Relaxed structures from a DFT study of the Rh vacancy at the 1/2⟨110⟩ edge dislocation in Rh (Fm-3m)

They can include metastable forms and reference structures, such as a clean host or a free molecule. Learned potentials proposed many of the starting structures, and made any amorphous part.

The defect in the dipole's cell (Rh743), relaxed in PBEsol with the first 504 atoms held:
743
Lattice="41.6992 0 0 0.0692 26.1953 2.3156 0 0 9.2623" pbc="T T T"
Rh 16.78 1.034 0.742
Rh 36.153 1.019 0.745
Rh 14 1.176 0.719
Rh 38.925 1.153 0.724
Rh 0.006 1.285 0.7
Rh 11.214 1.309 0.691
Rh 2.791 1.379 0.671
Rh 5.601 1.407 0.656
Rh 8.422 1.389 0.664
Rh 22.491 7.32 0.716
Rh 25.157 7.276 0.715
Rh 27.825 7.275 0.715
Rh 30.493 7.317 0.715
Rh 19.832 7.403 0.717
Rh 33.156 7.396 0.716
Rh 17.188 7.516 0.725
Rh 35.806 7.503 0.72
Rh 38.43 7.634 0.739
Rh 30.628 0.792 0.788
Rh 33.389 0.894 0.767
Rh 14.578 7.658 0.751
Rh 12.017 7.824 0.811
Rh 41.007 7.792 0.788
Rh 1.848 7.905 0.868
Rh 4.384 7.889 0.949
Rh 9.481 7.899 0.9
Rh 6.939 7.875 0.963
Rh 7.033 3.547 1.344
Rh 12.718 3.399 1.441
Rh 1.308 3.503 1.411
Rh 9.903 3.521 1.391
Rh 4.162 3.551 1.354
Rh 23.738 2.932 1.529
Rh 26.478 2.904 1.532
Rh 29.216 2.93 1.529
Rh 20.998 3.008 1.517
Rh 31.953 3.004 1.519
Rh 18.252 3.119 1.499
Rh 34.696 3.109 1.502
Rh 37.447 3.234 1.481
Rh 15.493 3.253 1.474
Rh 40.213 3.371 1.452
Rh 29.138 9.481 1.477
Rh 31.776 9.541 1.483
Rh 34.407 9.638 1.492
Rh 15.987 9.783 1.515
Rh 37.022 9.764 1.509
Rh 13.395 9.936 1.548
Rh 39.62 9.91 1.537
Rh 34.248 16.243 1.51
Rh 36.844 16.389 1.54
Rh 0.509 10.043 1.577
Rh 3.093 10.103 1.615
Rh 5.663 10.103 1.632
Rh 8.229 10.099 1.623
Rh 10.809 10.058 1.59
Rh 39.457 16.518 1.558
Rh 0.388 16.619 1.567
Rh 10.941 16.633 1.568
Rh 3.026 16.684 1.574
Rh 5.665 16.708 1.577
Rh 8.304 16.691 1.575
Rh 5.607 5.671 1.94
Rh 2.731 5.662 2.002
Rh 8.459 5.662 1.965
Rh 11.401 5.601 2.108
Rh 16.992 5.339 2.244
Rh 35.967 5.327 2.25
Rh 14.24 5.472 2.208
Rh 38.702 5.452 2.223
Rh 41.498 5.583 2.156
Rh 7.062 25.436 2.25
Rh 22.426 5.138 2.272
Rh 25.132 5.09 2.277
Rh 27.836 5.09 2.277
Rh 30.541 5.136 2.273
Rh 19.714 5.225 2.262
Rh 33.25 5.219 2.264
Rh 33.052 11.78 2.257
Rh 35.662 11.901 2.276
Rh 38.263 12.043 2.299
Rh 12.157 12.201 2.336
Rh 40.862 12.181 2.328
Rh 35.438 18.519 2.309
Rh 38.056 18.652 2.33
Rh 1.667 18.846 2.336
Rh 40.704 18.763 2.335
Rh 4.334 18.893 2.336
Rh 7.002 18.897 2.336
Rh 9.669 18.858 2.336
Rh 34.92 25 2.33
Rh 37.693 25.135 2.309
Rh 12.598 25.284 2.283
Rh 40.458 25.262 2.287
Rh 1.52 25.368 2.266
Rh 4.286 25.429 2.251
Rh 9.834 25.385 2.261
Rh 1.765 12.274 2.36
Rh 4.365 12.309 2.383
Rh 6.959 12.308 2.386
Rh 9.555 12.281 2.368
Rh 32.139 24.871 2.355
Rh 15.391 1.105 3.046
Rh 37.538 1.086 3.05
Rh 12.607 1.247 3.021
Rh 40.314 1.221 3.028
Rh 1.398 1.339 3
Rh 4.191 1.401 2.976
Rh 7.014 1.404 2.972
Rh 9.82 1.358 2.991
Rh 23.824 7.293 3.031
Rh 26.491 7.27 3.03
Rh 29.16 7.291 3.031
Rh 21.16 7.357 3.032
Rh 31.826 7.352 3.031
Rh 34.484 7.447 3.033
Rh 18.507 7.456 3.035
Rh 15.878 7.583 3.05
Rh 37.122 7.566 3.042
Rh 34.305 14.039 3.05
Rh 29.246 0.758 3.112
Rh 32.009 0.839 3.093
Rh 34.77 0.955 3.071
Rh 13.291 7.742 3.093
Rh 39.725 7.71 3.074
Rh 0.58 7.864 3.14
Rh 36.904 14.182 3.078
Rh 39.507 14.319 3.099
Rh 0.423 14.427 3.116
Rh 10.9 14.44 3.12
Rh 3.044 14.491 3.131
Rh 5.663 14.512 3.139
Rh 8.281 14.496 3.134
Rh 36.52 20.767 3.131
Rh 39.245 20.887 3.111
Rh 0.26 20.987 3.099
Rh 11.084 21.003 3.098
Rh 2.967 21.057 3.092
Rh 5.671 21.086 3.089
Rh 8.376 21.067 3.091
Rh 3.115 7.908 3.229
Rh 10.748 7.88 3.169
Rh 33.753 20.635 3.176
Rh 5.66 7.875 3.282
Rh 8.213 7.888 3.255
Rh 2.727 3.541 3.696
Rh 5.598 3.55 3.658
Rh 8.47 3.543 3.677
Rh 11.318 3.47 3.736
Rh 25.108 2.911 3.847
Rh 27.847 2.91 3.847
Rh 22.369 2.965 3.84
Rh 30.584 2.962 3.841
Rh 19.627 3.06 3.824
Rh 33.324 3.054 3.827
Rh 16.875 3.184 3.803
Rh 36.07 3.17 3.808
Rh 14.108 3.325 3.774
Rh 38.828 3.302 3.783
Rh 41.604 3.441 3.75
Rh 30.457 9.506 3.795
Rh 33.093 9.586 3.803
Rh 35.717 9.698 3.815
Rh 38.323 9.835 3.837
Rh 14.689 9.859 3.846
Rh 35.545 16.317 3.842
Rh 1.567 23.199 3.843
Rh 9.782 23.215 3.841
Rh 4.304 23.256 3.836
Rh 7.043 23.263 3.835
Rh 12.102 10.006 3.884
Rh 40.914 9.983 3.872
Rh 1.802 10.084 3.913
Rh 4.38 10.106 3.942
Rh 6.945 10.101 3.946
Rh 9.517 10.087 3.924
Rh 38.149 16.457 3.866
Rh 40.77 16.573 3.879
Rh 1.706 16.656 3.886
Rh 4.346 16.701 3.892
Rh 6.985 16.704 3.892
Rh 9.623 16.667 3.887
Rh 35.018 22.852 3.903
Rh 37.778 22.985 3.877
Rh 12.524 23.124 3.856
Rh 40.526 23.104 3.858
Rh 9.921 5.642 4.338
Rh 4.181 5.672 4.271
Rh 7.027 5.668 4.258
Rh 1.252 5.631 4.398
Rh 15.623 5.404 4.545
Rh 12.839 5.542 4.488
Rh 40.089 5.519 4.515
Rh 23.779 5.109 4.591
Rh 26.484 5.084 4.593
Rh 29.188 5.107 4.591
Rh 21.071 5.178 4.583
Rh 31.895 5.173 4.585
Rh 18.355 5.279 4.57
Rh 34.607 5.27 4.573
Rh 37.33 5.388 4.554
Rh 31.743 11.733 4.564
Rh 34.359 11.836 4.581
Rh 36.964 11.971 4.602
Rh 13.456 12.138 4.636
Rh 39.562 12.115 4.629
Rh 34.145 18.441 4.602
Rh 36.742 18.589 4.638
Rh 39.378 18.711 4.65
Rh 36.308 25.068 4.635
Rh 13.981 25.221 4.61
Rh 39.076 25.2 4.614
Rh 0.14 25.319 4.592
Rh 11.216 25.34 4.587
Rh 2.901 25.405 4.573
Rh 5.673 25.44 4.565
Rh 8.449 25.417 4.569
Rh 0.464 12.235 4.659
Rh 10.856 12.248 4.668
Rh 3.066 12.298 4.689
Rh 5.662 12.311 4.703
Rh 8.256 12.3 4.695
Rh 0.334 18.808 4.651
Rh 11.001 18.823 4.651
Rh 3 18.874 4.652
Rh 5.669 18.9 4.652
Rh 8.336 18.883 4.652
Rh 33.53 24.933 4.658
Rh 0.006 1.285 5.331
Rh 11.214 1.309 5.322
Rh 2.791 1.379 5.302
Rh 5.601 1.407 5.287
Rh 8.422 1.389 5.295
Rh 22.491 7.32 5.347
Rh 25.157 7.276 5.346
Rh 27.825 7.275 5.346
Rh 30.493 7.317 5.347
Rh 19.832 7.403 5.348
Rh 33.156 7.396 5.347
Rh 30.628 0.792 5.419
Rh 33.389 0.894 5.398
Rh 16.78 1.034 5.373
Rh 36.153 1.019 5.376
Rh 14 1.176 5.35
Rh 38.925 1.153 5.355
Rh 17.188 7.516 5.356
Rh 35.806 7.503 5.351
Rh 38.43 7.634 5.37
Rh 14.578 7.658 5.382
Rh 12.017 7.824 5.443
Rh 41.007 7.792 5.419
Rh 33.005 13.975 5.351
Rh 35.604 14.11 5.38
Rh 38.204 14.253 5.405
Rh 12.208 14.394 5.427
Rh 40.813 14.378 5.423
Rh 1.733 14.465 5.44
Rh 9.59 14.474 5.443
Rh 37.885 20.829 5.435
Rh 40.603 20.94 5.42
Rh 1.614 21.026 5.41
Rh 9.729 21.04 5.409
Rh 4.32 21.077 5.406
Rh 7.023 21.083 5.405
Rh 1.848 7.905 5.5
Rh 9.481 7.899 5.531
Rh 4.354 14.506 5.452
Rh 6.972 14.509 5.454
Rh 35.145 20.702 5.464
Rh 4.384 7.889 5.58
Rh 6.939 7.875 5.594
Rh 1.308 3.503 6.042
Rh 7.033 3.547 5.975
Rh 9.903 3.521 6.022
Rh 4.162 3.551 5.985
Rh 20.998 3.008 6.148
Rh 18.252 3.119 6.13
Rh 34.696 3.109 6.133
Rh 37.447 3.234 6.112
Rh 15.493 3.252 6.105
Rh 12.718 3.399 6.072
Rh 40.213 3.371 6.083
Rh 29.138 9.481 6.108
Rh 31.776 9.541 6.114
Rh 34.407 9.638 6.123
Rh 15.987 9.783 6.147
Rh 37.022 9.764 6.14
Rh 34.248 16.243 6.141
Rh 5.673 23.266 6.15
Rh 23.738 2.932 6.16
Rh 26.478 2.904 6.163
Rh 29.216 2.93 6.161
Rh 31.953 3.004 6.15
Rh 13.395 9.936 6.179
Rh 39.62 9.91 6.169
Rh 0.509 10.043 6.208
Rh 3.093 10.103 6.246
Rh 10.809 10.058 6.221
Rh 36.844 16.389 6.171
Rh 39.457 16.518 6.189
Rh 0.388 16.619 6.198
Rh 10.941 16.633 6.199
Rh 3.026 16.684 6.205
Rh 5.665 16.708 6.208
Rh 8.304 16.691 6.206
Rh 33.633 22.782 6.235
Rh 36.4 22.92 6.205
Rh 39.153 23.047 6.183
Rh 0.198 23.155 6.166
Rh 2.935 23.233 6.154
Rh 8.413 23.245 6.153
Rh 11.152 23.174 6.163
Rh 5.663 10.103 6.263
Rh 8.229 10.099 6.254
Rh 2.731 5.662 6.633
Rh 5.607 5.671 6.571
Rh 8.459 5.662 6.597
Rh 11.401 5.601 6.739
Rh 14.24 5.472 6.839
Rh 41.498 5.583 6.787
Rh 22.426 5.138 6.903
Rh 25.132 5.09 6.908
Rh 27.836 5.09 6.908
Rh 30.541 5.136 6.904
Rh 19.714 5.225 6.893
Rh 33.25 5.219 6.895
Rh 16.992 5.339 6.875
Rh 35.967 5.327 6.881
Rh 38.702 5.452 6.854
Rh 33.052 11.78 6.888
Rh 35.662 11.901 6.907
Rh 38.263 12.043 6.93
Rh 35.438 18.519 6.94
Rh 37.693 25.135 6.94
Rh 12.598 25.284 6.914
Rh 40.458 25.262 6.919
Rh 1.52 25.368 6.897
Rh 4.286 25.429 6.883
Rh 7.062 25.436 6.881
Rh 9.834 25.385 6.892
Rh 12.157 12.201 6.967
Rh 40.862 12.181 6.959
Rh 1.765 12.274 6.991
Rh 4.365 12.309 7.014
Rh 6.959 12.308 7.017
Rh 9.555 12.281 6.999
Rh 38.056 18.652 6.961
Rh 1.667 18.846 6.967
Rh 40.704 18.763 6.967
Rh 4.334 18.893 6.967
Rh 7.002 18.897 6.967
Rh 9.669 18.858 6.967
Rh 32.139 24.871 6.986
Rh 34.92 25 6.961
Rh 1.398 1.339 7.631
Rh 4.191 1.401 7.607
Rh 7.014 1.404 7.603
Rh 9.82 1.358 7.622
Rh 29.246 0.758 7.742
Rh 32.009 0.839 7.724
Rh 34.77 0.955 7.702
Rh 15.391 1.105 7.677
Rh 37.538 1.086 7.681
Rh 12.607 1.247 7.652
Rh 40.314 1.221 7.659
Rh 23.824 7.293 7.662
Rh 26.491 7.27 7.661
Rh 29.16 7.291 7.662
Rh 21.16 7.357 7.663
Rh 31.826 7.352 7.662
Rh 34.484 7.447 7.663
Rh 18.507 7.456 7.666
Rh 15.878 7.583 7.681
Rh 37.122 7.566 7.673
Rh 13.291 7.742 7.723
Rh 39.725 7.71 7.705
Rh 34.305 14.039 7.682
Rh 36.904 14.182 7.709
Rh 39.507 14.319 7.73
Rh 0.423 14.427 7.747
Rh 39.245 20.887 7.742
Rh 0.26 20.987 7.73
Rh 11.084 21.003 7.729
Rh 2.967 21.057 7.723
Rh 5.671 21.086 7.721
Rh 8.376 21.067 7.722
Rh 0.58 7.864 7.771
Rh 10.748 7.88 7.8
Rh 10.9 14.44 7.751
Rh 3.044 14.491 7.762
Rh 5.663 14.512 7.77
Rh 8.281 14.496 7.765
Rh 33.753 20.635 7.808
Rh 36.52 20.767 7.763
Rh 3.115 7.909 7.86
Rh 5.66 7.875 7.913
Rh 8.213 7.888 7.885
Rh 2.727 3.541 8.327
Rh 5.598 3.55 8.288
Rh 8.47 3.543 8.308
Rh 16.874 3.183 8.434
Rh 36.07 3.17 8.439
Rh 14.108 3.325 8.405
Rh 38.828 3.302 8.414
Rh 41.604 3.441 8.381
Rh 11.318 3.469 8.366
Rh 30.457 9.506 8.426
Rh 33.093 9.586 8.434
Rh 35.717 9.698 8.446
Rh 25.108 2.911 8.478
Rh 27.847 2.91 8.478
Rh 22.369 2.965 8.471
Rh 30.584 2.962 8.472
Rh 19.627 3.06 8.455
Rh 33.324 3.054 8.457
Rh 38.323 9.835 8.468
Rh 14.689 9.859 8.477
Rh 12.102 10.006 8.515
Rh 40.914 9.983 8.503
Rh 1.802 10.084 8.544
Rh 35.545 16.317 8.473
Rh 38.149 16.457 8.497
Rh 40.77 16.573 8.51
Rh 1.706 16.656 8.517
Rh 4.346 16.701 8.523
Rh 6.985 16.704 8.523
Rh 9.623 16.667 8.518
Rh 35.018 22.852 8.534
Rh 37.778 22.985 8.508
Rh 12.524 23.124 8.487
Rh 40.526 23.104 8.489
Rh 1.567 23.199 8.474
Rh 9.782 23.215 8.472
Rh 4.304 23.256 8.467
Rh 7.043 23.263 8.466
Rh 4.38 10.106 8.573
Rh 6.945 10.101 8.577
Rh 9.517 10.087 8.555
Rh 4.181 5.672 8.902
Rh 7.027 5.668 8.889
Rh 1.251 5.631 9.029
Rh 9.921 5.642 8.969
Rh 12.839 5.542 9.119
Rh 40.089 5.519 9.145
Rh 23.779 5.109 9.221
Rh 26.484 5.084 9.224
Rh 29.188 5.107 9.222
Rh 21.071 5.178 9.214
Rh 31.895 5.173 9.216
Rh 18.355 5.279 9.201
Rh 34.607 5.27 9.204
Rh 15.623 5.404 9.176
Rh 37.33 5.388 9.185
Rh 31.743 11.733 9.195
Rh 34.359 11.836 9.212
Rh 36.964 11.971 9.233
Rh 34.145 18.441 9.233
Rh 13.981 25.221 9.241
Rh 39.076 25.2 9.245
Rh 0.14 25.319 9.223
Rh 11.216 25.34 9.218
Rh 2.901 25.405 9.204
Rh 5.673 25.44 9.196
Rh 8.449 25.417 9.2
Rh 13.456 12.138 9.266
Rh 39.562 12.115 9.259
Rh 0.464 12.235 9.29
Rh 10.856 12.248 9.299
Rh 3.066 12.298 9.32
Rh 5.662 12.311 9.334
Rh 8.256 12.3 9.326
Rh 36.742 18.589 9.269
Rh 39.378 18.711 9.28
Rh 0.334 18.808 9.282
Rh 11.001 18.823 9.282
Rh 3 18.874 9.282
Rh 5.669 18.9 9.283
Rh 8.336 18.883 9.282
Rh 33.53 24.933 9.288
Rh 36.308 25.068 9.266
Rh 33.005 13.975 9.982
Rh 35.604 14.11 10.011
Rh 38.204 14.253 10.035
Rh 1.614 21.026 10.041
Rh 9.729 21.04 10.04
Rh 4.32 21.078 10.036
Rh 7.023 21.083 10.036
Rh 12.208 14.394 10.057
Rh 40.813 14.378 10.054
Rh 1.733 14.465 10.071
Rh 4.354 14.506 10.083
Rh 6.972 14.509 10.085
Rh 9.59 14.474 10.074
Rh 35.145 20.702 10.095
Rh 37.885 20.829 10.066
Rh 40.603 20.94 10.051
Rh 36.4 22.92 10.836
Rh 39.153 23.047 10.813
Rh 0.198 23.155 10.796
Rh 2.935 23.233 10.785
Rh 8.413 23.245 10.784
Rh 11.152 23.174 10.794
Rh 5.673 23.266 10.781
Rh 33.633 22.782 10.866
Rh 25.081 0.734 0.799
Rh 27.858 0.733 0.798
Rh 22.315 0.792 0.787
Rh 19.553 0.897 0.764
Rh 23.909 16.111 1.439
Rh 29.064 16.071 1.428
Rh 21.224 9.545 1.485
Rh 23.859 9.485 1.476
Rh 26.498 9.465 1.473
Rh 18.596 9.65 1.496
Rh 21.384 16.123 1.491
Rh 31.652 16.12 1.468
Rh 18.799 16.27 1.524
Rh 16.197 16.411 1.549
Rh 13.579 16.539 1.563
Rh 25.118 18.313 2.068
Rh 27.741 18.292 2.077
Rh 22.575 11.706 2.242
Rh 25.192 11.667 2.228
Rh 27.81 11.666 2.229
Rh 30.431 11.7 2.241
Rh 30.296 18.264 2.162
Rh 19.958 11.786 2.262
Rh 17.351 11.916 2.282
Rh 14.755 12.067 2.307
Rh 20.318 18.379 2.286
Rh 32.854 18.362 2.254
Rh 17.66 18.54 2.326
Rh 15.016 18.671 2.338
Rh 12.342 18.779 2.337
Rh 18.148 25.011 2.329
Rh 15.369 25.153 2.306
Rh 23.716 24.778 2.379
Rh 26.531 24.755 2.389
Rh 29.35 24.782 2.378
Rh 20.937 24.867 2.353
Rh 21.312 13.928 3.023
Rh 23.908 13.88 2.99
Rh 26.499 13.869 2.976
Rh 29.097 13.874 2.989
Rh 31.702 13.927 3.018
Rh 26.468 0.724 3.114
Rh 20.934 0.84 3.091
Rh 23.697 0.755 3.111
Rh 18.17 0.961 3.067
Rh 18.715 14.054 3.055
Rh 16.121 14.205 3.084
Rh 13.516 14.34 3.103
Rh 16.538 20.782 3.135
Rh 13.803 20.903 3.111
Rh 22.167 20.402 3.25
Rh 19.312 20.633 3.181
Rh 30.876 20.53 3.294
Rh 25.108 20.498 3.406
Rh 27.953 20.498 3.404
Rh 25.201 16.09 3.726
Rh 27.775 16.073 3.73
Rh 22.541 9.51 3.796
Rh 25.179 9.468 3.789
Rh 27.818 9.468 3.79
Rh 19.908 9.593 3.806
Rh 17.289 9.713 3.82
Rh 22.644 16.103 3.752
Rh 30.358 16.083 3.761
Rh 20.076 16.179 3.809
Rh 32.949 16.175 3.803
Rh 17.491 16.338 3.851
Rh 14.885 16.477 3.872
Rh 12.261 16.59 3.88
Rh 20.853 22.685 3.937
Rh 32.238 22.714 3.935
Rh 18.044 22.859 3.902
Rh 15.277 23.003 3.876
Rh 23.638 22.601 3.98
Rh 26.535 22.616 4.017
Rh 29.408 22.623 3.985
Rh 23.893 18.311 4.33
Rh 26.477 18.306 4.375
Rh 29.043 18.264 4.435
Rh 23.885 11.678 4.548
Rh 26.502 11.661 4.541
Rh 29.121 11.677 4.549
Rh 31.585 18.295 4.528
Rh 21.265 11.736 4.567
Rh 18.653 11.847 4.586
Rh 16.053 11.992 4.609
Rh 21.419 18.249 4.582
Rh 18.903 18.455 4.635
Rh 19.551 24.926 4.649
Rh 16.759 25.082 4.632
Rh 16.306 18.607 4.652
Rh 13.665 18.729 4.652
Rh 22.327 24.813 4.683
Rh 25.12 24.757 4.701
Rh 27.95 24.765 4.703
Rh 30.746 24.82 4.683
Rh 22.612 13.895 5.319
Rh 25.207 13.867 5.294
Rh 27.8 13.864 5.294
Rh 30.401 13.891 5.318
Rh 25.083 0.735 5.43
Rh 27.858 0.734 5.43
Rh 22.315 0.791 5.419
Rh 19.551 0.899 5.396
Rh 20.012 13.981 5.357
Rh 17.418 14.129 5.388
Rh 14.819 14.275 5.41
Rh 15.162 20.847 5.437
Rh 12.443 20.958 5.419
Rh 20.739 20.567 5.548
Rh 32.339 20.574 5.535
Rh 17.907 20.715 5.466
Rh 23.644 20.493 5.687
Rh 26.536 20.503 5.725
Rh 29.402 20.505 5.683
Rh 26.5 16.072 6.042
Rh 21.224 9.547 6.116
Rh 23.859 9.485 6.107
Rh 26.499 9.464 6.105
Rh 18.596 9.65 6.128
Rh 21.363 16.108 6.117
Rh 23.938 16.077 6.056
Rh 29.071 16.067 6.058
Rh 31.658 16.116 6.098
Rh 18.782 16.257 6.155
Rh 16.189 16.409 6.18
Rh 13.573 16.536 6.193
Rh 19.431 22.784 6.231
Rh 16.657 22.936 6.204
Rh 13.898 23.067 6.181
Rh 22.237 22.649 6.279
Rh 25.086 22.61 6.32
Rh 27.974 22.617 6.324
Rh 30.833 22.656 6.274
Rh 25.217 18.307 6.676
Rh 27.78 18.29 6.705
Rh 22.696 18.249 6.805
Rh 30.321 18.261 6.797
Rh 22.575 11.709 6.869
Rh 25.195 11.665 6.858
Rh 27.812 11.663 6.86
Rh 30.431 11.7 6.872
Rh 19.958 11.787 6.892
Rh 17.352 11.919 6.914
Rh 14.756 12.068 6.938
Rh 20.184 18.368 6.929
Rh 32.862 18.36 6.885
Rh 15.368 25.154 6.936
Rh 17.608 18.536 6.961
Rh 14.985 18.671 6.968
Rh 12.335 18.78 6.968
Rh 23.722 24.777 7.015
Rh 26.534 24.756 7.02
Rh 29.352 24.784 7.011
Rh 20.934 24.872 6.983
Rh 18.151 25.009 6.957
Rh 23.913 13.874 7.621
Rh 26.505 13.864 7.607
Rh 29.099 13.872 7.62
Rh 31.703 13.926 7.65
Rh 26.471 0.728 7.747
Rh 20.934 0.841 7.723
Rh 23.697 0.757 7.741
Rh 18.167 0.964 7.7
Rh 21.311 13.928 7.659
Rh 18.716 14.058 7.69
Rh 16.121 14.206 7.716
Rh 13.516 14.34 7.735
Rh 13.8 20.906 7.744
Rh 19.294 20.647 7.812
Rh 16.528 20.786 7.767
Rh 22.194 20.52 7.944
Rh 30.876 20.531 7.927
Rh 25.103 20.497 8.035
Rh 27.949 20.498 8.038
Rh 22.541 9.511 8.426
Rh 25.179 9.471 8.421
Rh 27.817 9.471 8.422
Rh 19.908 9.595 8.437
Rh 22.656 16.083 8.407
Rh 25.224 16.069 8.367
Rh 27.784 16.069 8.364
Rh 30.363 16.082 8.393
Rh 32.951 16.174 8.436
Rh 17.291 9.716 8.452
Rh 20.082 16.19 8.46
Rh 17.496 16.34 8.49
Rh 14.887 16.478 8.504
Rh 12.261 16.59 8.513
Rh 18.042 22.865 8.535
Rh 15.275 23.004 8.508
Rh 23.663 22.613 8.627
Rh 26.531 22.617 8.648
Rh 29.408 22.623 8.618
Rh 20.827 22.711 8.569
Rh 32.239 22.714 8.566
Rh 23.969 18.261 9.042
Rh 26.499 18.306 8.995
Rh 29.05 18.268 9.065
Rh 21.267 11.734 9.198
Rh 23.884 11.678 9.179
Rh 26.497 11.672 9.176
Rh 29.119 11.68 9.181
Rh 18.657 11.859 9.22
Rh 16.054 11.994 9.241
Rh 21.5 18.289 9.245
Rh 31.588 18.296 9.161
Rh 18.932 18.463 9.262
Rh 16.314 18.607 9.279
Rh 13.67 18.729 9.286
Rh 22.323 24.815 9.316
Rh 25.122 24.763 9.335
Rh 27.948 24.764 9.334
Rh 30.746 24.82 9.314
Rh 19.542 24.938 9.288
Rh 16.757 25.084 9.263
Rh 25.203 13.877 9.932
Rh 27.798 13.87 9.928
Rh 30.4 13.893 9.949
Rh 22.612 13.894 9.955
Rh 20.016 13.988 9.99
Rh 17.419 14.132 10.02
Rh 14.82 14.276 10.042
Rh 17.908 20.717 10.1
Rh 15.165 20.847 10.069
Rh 12.442 20.957 10.051
Rh 20.717 20.565 10.17
Rh 32.339 20.575 10.167
Rh 23.645 20.455 10.34
Rh 29.396 20.507 10.316
Rh 26.505 20.496 10.359
Rh 26.486 16.089 10.675
Rh 16.659 22.936 10.836
Rh 13.899 23.066 10.812
Rh 22.238 22.63 10.908
Rh 30.833 22.655 10.904
Rh 19.434 22.787 10.87
Rh 25.082 22.612 10.957
Rh 27.965 22.613 10.954
